Relaxed surfaces of ThHf7C8 (Fm-3m)

Miller indices refer to the conventional cell with roughly a = 9.3 Å. A slab's termination, or an adsorbate's site, needn't be the most stable one. Unless it was free, the lattice is the bulk crystal's, which may come from another functional.

A (100) slab (24 C, 21 Hf and 3 Th atoms), relaxed in LDA with the first 16 atoms held:
48
Lattice="6.6126 0 0 0 6.6126 0 0 0 27.3999" pbc="T T F"
C 3.306 3.306 12.486
C 3.306 0 12.576
Hf 1.653 1.653 12.576
Hf 4.959 1.653 12.576
C 0 3.306 12.576
Hf 1.653 4.959 12.576
Hf 4.959 4.959 12.576
C 0 0 12.667
Hf 0 0 14.914
Hf 3.306 0 14.914
C 1.589 1.589 14.914
C 5.023 1.589 14.914
Hf 0 3.306 14.914
Th 3.306 3.306 14.914
C 1.589 5.023 14.914
C 5.023 5.023 14.914
C 0 0 7.78
C 3.306 3.306 7.898
C 3.306 0 7.979
Hf 1.679 1.679 8.009
Hf 4.933 1.679 8.009
C 0 3.306 7.979
Hf 1.679 4.933 8.009
Hf 4.933 4.933 8.009
Th 0 0 10.238
C 1.719 1.719 10.224
C 4.893 1.719 10.224
C 1.719 4.893 10.224
C 4.893 4.893 10.224
Hf 3.306 0 10.274
Hf 0 3.306 10.274
Hf 3.306 3.306 10.262
C 3.306 0 17.238
Hf 1.627 1.627 17.232
Hf 4.985 1.627 17.232
C 0 3.306 17.238
Hf 1.627 4.985 17.232
Hf 4.985 4.985 17.232
C 0 0 17.269
C 3.306 3.306 17.345
Hf 3.306 0 19.378
Hf 0 3.306 19.378
C 1.706 1.706 19.503
C 4.906 1.706 19.503
Hf 3.306 3.306 19.483
C 1.706 4.906 19.503
C 4.906 4.906 19.503
Th 0 0 19.89
